Relaxed structures from a DFT study of CH4 adsorbed on Al/Ni-terminated NiAl(110) precovered with 5.3 CH3 per nm²

They can include metastable forms and reference structures, such as a clean host or a free molecule. Learned potentials proposed many of the starting structures, and made any amorphous part.

A slab (Al32C6H19Ni32), relaxed in rev-vdW-DF2 with the first 32 atoms held:
89
Lattice="9.9787 0 0 -3.3262 9.408 0 0 0 25" pbc="T T F"
Ni 0 0 6
Al 2.495 0 6
Ni 4.989 0 6
Al 7.484 0 6
Al -0.832 2.352 6
Ni 1.663 2.352 6
Al 4.158 2.352 6
Ni 6.652 2.352 6
Ni -1.663 4.704 6
Al 0.832 4.704 6
Ni 3.326 4.704 6
Al 5.821 4.704 6
Al -2.495 7.056 6
Ni 0 7.056 6
Al 2.495 7.056 6
Ni 4.989 7.056 6
Al 0.832 1.176 8.037
Ni 3.326 1.176 8.037
Al 5.821 1.176 8.037
Ni 8.316 1.176 8.037
Ni 0 3.528 8.037
Al 2.495 3.528 8.037
Ni 4.989 3.528 8.037
Al 7.484 3.528 8.037
Al -0.832 5.88 8.037
Ni 1.663 5.88 8.037
Al 4.158 5.88 8.037
Ni 6.653 5.88 8.037
Ni -1.663 8.232 8.037
Al 0.832 8.232 8.037
Ni 3.326 8.232 8.037
Al 5.821 8.232 8.037
Al 2.487 0.003 10.021
Ni 6.649 2.35 10.029
Al 0.854 4.705 9.991
Ni 3.352 4.701 10.014
Al 5.824 4.696 10.006
Ni 8.315 4.698 10.004
Ni 0.017 7.063 10.01
Al 2.526 7.053 10.038
Ni 1.664 9.395 10.035
Al 4.175 9.391 10.012
Ni 1.641 2.309 10.127
Al 9.157 2.309 10.097
Al 4.14 2.358 10.067
Al -2.483 7.062 10.149
Ni 5.047 7.078 10.158
Ni -3.321 9.392 10.311
Ni 0.055 3.662 11.91
Ni 1.645 5.856 11.945
Ni 8.181 1.063 12.005
Ni 3.327 1.153 11.994
Al 5.763 1.202 12.027
Al 7.58 3.476 12.033
Ni 5.006 3.561 12.014
Ni 6.582 5.682 12.01
Ni -1.511 8.35 12.027
Ni 3.329 8.252 11.98
Al 2.531 3.547 12.115
Al -0.836 5.9 12.061
Al 4.065 5.899 12.078
Al 0.895 8.166 12.07
Al 0.739 1.288 12.385
Al 5.929 8.116 12.4
C 6.908 0.49 13.706
C 6.41 4.259 13.7
C -0.25 9.004 13.704
H 3.156 0.656 14.032
H 7.877 0.889 14.075
H 5.439 3.837 14.05
H 6.481 5.28 14.123
H -1.21 8.621 14.108
H 3.508 8.852 14.069
H 7.192 3.676 14.234
H 6.129 1.053 14.262
H 0.537 8.46 14.268
C 0.674 1.694 14.387
C 5.971 7.824 14.423
H -0.225 2.282 14.634
H 1.543 2.298 14.695
H 5.181 7.117 14.73
H 6.938 7.401 14.739
H 0.664 0.778 14.997
H 5.816 8.754 14.988
H 0.62 5.8 15.153
H -1.13 5.997 15.485
C -0.168 5.678 15.909
H -0.228 4.62 16.193
H 0.059 6.286 16.793

A slab (Al32C6H19Ni32), relaxed in rev-vdW-DF2 with the first 32 atoms held:
89
Lattice="9.9787 0 0 -3.3262 9.408 0 0 0 25" pbc="T T F"
Ni 0 0 6
Al 2.495 0 6
Ni 4.989 0 6
Al 7.484 0 6
Al -0.832 2.352 6
Ni 1.663 2.352 6
Al 4.158 2.352 6
Ni 6.652 2.352 6
Ni -1.663 4.704 6
Al 0.832 4.704 6
Ni 3.326 4.704 6
Al 5.821 4.704 6
Al -2.495 7.056 6
Ni 0 7.056 6
Al 2.495 7.056 6
Ni 4.989 7.056 6
Al 0.832 1.176 8.037
Ni 3.326 1.176 8.037
Al 5.821 1.176 8.037
Ni 8.316 1.176 8.037
Ni 0 3.528 8.037
Al 2.495 3.528 8.037
Ni 4.989 3.528 8.037
Al 7.484 3.528 8.037
Al -0.832 5.88 8.037
Ni 1.663 5.88 8.037
Al 4.158 5.88 8.037
Ni 6.653 5.88 8.037
Ni -1.663 8.232 8.037
Al 0.832 8.232 8.037
Ni 3.326 8.232 8.037
Al 5.821 8.232 8.037
Al 2.517 0.001 9.992
Al 4.189 2.349 10.038
Ni 1.68 2.359 10.01
Al 0.824 4.707 10.021
Ni 3.327 4.691 10.035
Al 5.838 4.687 10.012
Ni 4.986 7.054 10.029
Ni 1.689 9.405 10.014
Al 4.16 9.4 10.006
Ni 6.652 9.402 10.004
Al -0.82 2.358 10.15
Ni -0.022 7.013 10.127
Al 7.493 7.013 10.097
Al 2.477 7.062 10.067
Ni 6.71 2.374 10.158
Ni -1.657 4.688 10.311
Ni 3.309 1.152 11.945
Ni -1.609 8.366 11.91
Ni 8.245 0.977 12.011
Ni 4.993 3.548 11.98
Ni 0.153 3.645 12.027
Ni 6.518 5.767 12.005
Ni 1.664 5.857 11.994
Al 4.1 5.906 12.026
Al 5.917 8.18 12.033
Ni 3.343 8.264 12.014
Al 0.827 1.196 12.062
Al 5.728 1.195 12.078
Al 2.558 3.462 12.069
Al 0.868 8.251 12.115
Al 7.593 3.412 12.399
Al -0.924 5.992 12.386
C 1.417 4.304 13.702
C 5.243 5.19 13.705
C 4.747 8.963 13.701
H 1.494 5.365 14.029
H 8.145 0.577 14.124
H 0.456 3.919 14.107
H 5.17 4.143 14.066
H 6.212 5.588 14.075
H 3.777 8.541 14.051
H 5.529 8.38 14.234
H 2.204 3.762 14.268
H 4.463 5.752 14.261
C 7.635 3.12 14.423
C -0.99 6.392 14.389
H -1.898 6.963 14.64
H 6.844 2.415 14.73
H 8.601 2.695 14.737
H -0.13 7.011 14.694
H 7.483 4.051 14.988
H -0.98 5.475 14.997
H 2.343 1.15 15.176
H 0.599 1.387 15.515
C 1.539 0.968 15.901
H -1.901 9.294 16.041
H 1.78 1.442 16.86

A slab (Al32C6H19Ni32), relaxed in rev-vdW-DF2 with the first 32 atoms held:
89
Lattice="9.9787 0 0 -3.3262 9.408 0 0 0 25" pbc="T T F"
Ni 0 0 6
Al 2.495 0 6
Ni 4.989 0 6
Al 7.484 0 6
Al -0.832 2.352 6
Ni 1.663 2.352 6
Al 4.158 2.352 6
Ni 6.652 2.352 6
Ni -1.663 4.704 6
Al 0.832 4.704 6
Ni 3.326 4.704 6
Al 5.821 4.704 6
Al -2.495 7.056 6
Ni 0 7.056 6
Al 2.495 7.056 6
Ni 4.989 7.056 6
Al 0.832 1.176 8.037
Ni 3.326 1.176 8.037
Al 5.821 1.176 8.037
Ni 8.316 1.176 8.037
Ni 0 3.528 8.037
Al 2.495 3.528 8.037
Ni 4.989 3.528 8.037
Al 7.484 3.528 8.037
Al -0.832 5.88 8.037
Ni 1.663 5.88 8.037
Al 4.158 5.88 8.037
Ni 6.653 5.88 8.037
Ni -1.663 8.232 8.037
Al 0.832 8.232 8.037
Ni 3.326 8.232 8.037
Al 5.821 8.232 8.037
Al 2.515 0.002 9.992
Al 4.187 2.349 10.038
Ni 1.679 2.358 10.011
Al 0.823 4.708 10.021
Ni 3.327 4.691 10.035
Al 5.838 4.687 10.011
Ni 4.985 7.054 10.028
Ni 1.687 9.405 10.014
Al 4.16 9.4 10.004
Ni 6.653 9.405 10.006
Ni -0.024 7.013 10.126
Al 7.493 7.015 10.098
Al 2.477 7.062 10.065
Al -0.82 2.358 10.152
Ni 6.71 2.375 10.155
Ni -1.658 4.689 10.31
Ni 3.309 1.151 11.947
Ni -1.609 8.368 11.913
Ni 8.242 0.977 12.009
Ni 4.992 3.548 11.979
Ni 0.153 3.649 12.027
Ni 6.517 5.767 12.005
Ni 1.664 5.858 11.994
Al 4.1 5.906 12.026
Al 5.916 8.181 12.032
Ni 3.342 8.265 12.012
Al 0.828 1.198 12.072
Al 5.729 1.196 12.073
Al 2.558 3.462 12.07
Al 0.867 8.249 12.11
Al 7.592 3.413 12.398
Al -0.926 5.992 12.385
C 1.415 4.308 13.703
C 5.246 5.196 13.707
C 4.735 8.957 13.695
H 1.496 5.37 14.029
H 3.763 8.537 14.043
H 8.136 0.567 14.124
H 0.455 3.926 14.11
H 5.172 4.15 14.069
H 6.216 5.594 14.077
H 5.513 8.367 14.228
H 2.204 3.766 14.266
H 4.467 5.76 14.263
C 7.634 3.114 14.42
C -0.989 6.397 14.386
H -1.877 7.002 14.633
H 6.838 2.412 14.723
H 8.597 2.681 14.733
H -0.11 6.984 14.697
H 7.485 4.043 14.989
H -1.016 5.48 14.994
H 4.29 0.393 15.24
H 1.866 8.368 15.822
C 1.539 9.385 16.077
H 5.744 0.605 16.271
H 0.91 9.348 16.974

A slab (Al32C6H19Ni32), relaxed in rev-vdW-DF2 with the first 32 atoms held:
89
Lattice="9.9787 0 0 -3.3262 9.408 0 0 0 25" pbc="T T F"
Ni 0 0 6
Al 2.495 0 6
Ni 4.989 0 6
Al 7.484 0 6
Al -0.832 2.352 6
Ni 1.663 2.352 6
Al 4.158 2.352 6
Ni 6.652 2.352 6
Ni -1.663 4.704 6
Al 0.832 4.704 6
Ni 3.326 4.704 6
Al 5.821 4.704 6
Al -2.495 7.056 6
Ni 0 7.056 6
Al 2.495 7.056 6
Ni 4.989 7.056 6
Al 0.832 1.176 8.037
Ni 3.326 1.176 8.037
Al 5.821 1.176 8.037
Ni 8.316 1.176 8.037
Ni 0 3.528 8.037
Al 2.495 3.528 8.037
Ni 4.989 3.528 8.037
Al 7.484 3.528 8.037
Al -0.832 5.88 8.037
Ni 1.663 5.88 8.037
Al 4.158 5.88 8.037
Ni 6.653 5.88 8.037
Ni -1.663 8.232 8.037
Al 0.832 8.232 8.037
Ni 3.326 8.232 8.037
Al 5.821 8.232 8.037
Al 2.515 0.002 9.992
Al 4.187 2.349 10.038
Ni 1.678 2.358 10.011
Al 0.823 4.708 10.021
Ni 3.327 4.691 10.035
Al 5.838 4.687 10.011
Ni 4.985 7.054 10.028
Ni 1.687 9.405 10.014
Al 4.16 9.4 10.004
Ni 6.653 9.405 10.006
Ni -0.024 7.013 10.126
Al 7.493 7.015 10.098
Al 2.477 7.062 10.065
Al -0.82 2.358 10.152
Ni 6.71 2.375 10.155
Ni -1.658 4.689 10.31
Ni 3.308 1.151 11.947
Ni -1.609 8.368 11.913
Ni 8.242 0.977 12.009
Ni 4.992 3.548 11.979
Ni 0.153 3.649 12.027
Ni 6.516 5.766 12.005
Ni 1.664 5.858 11.994
Al 4.1 5.906 12.026
Al 5.916 8.18 12.032
Ni 3.342 8.265 12.012
Al 0.827 1.198 12.072
Al 5.729 1.196 12.073
Al 2.558 3.462 12.07
Al 0.867 8.249 12.11
Al 7.592 3.412 12.398
Al -0.926 5.992 12.384
C 1.415 4.309 13.703
C 5.246 5.195 13.706
C 4.735 8.956 13.695
H 1.496 5.37 14.029
H 3.763 8.537 14.043
H 8.136 0.567 14.124
H 0.456 3.926 14.11
H 5.171 4.149 14.069
H 6.216 5.593 14.077
H 5.513 8.367 14.228
H 2.204 3.766 14.265
H 4.467 5.758 14.262
C 7.633 3.112 14.42
C -0.992 6.396 14.386
H -1.879 7.001 14.632
H 6.838 2.41 14.722
H 8.597 2.68 14.733
H -0.112 6.982 14.698
H 7.483 4.041 14.989
H -1.02 5.479 14.993
H 4.226 0.358 15.241
H 1.85 8.359 15.81
C 1.505 9.37 16.067
H 5.698 0.613 16.235
H 0.898 9.323 16.979
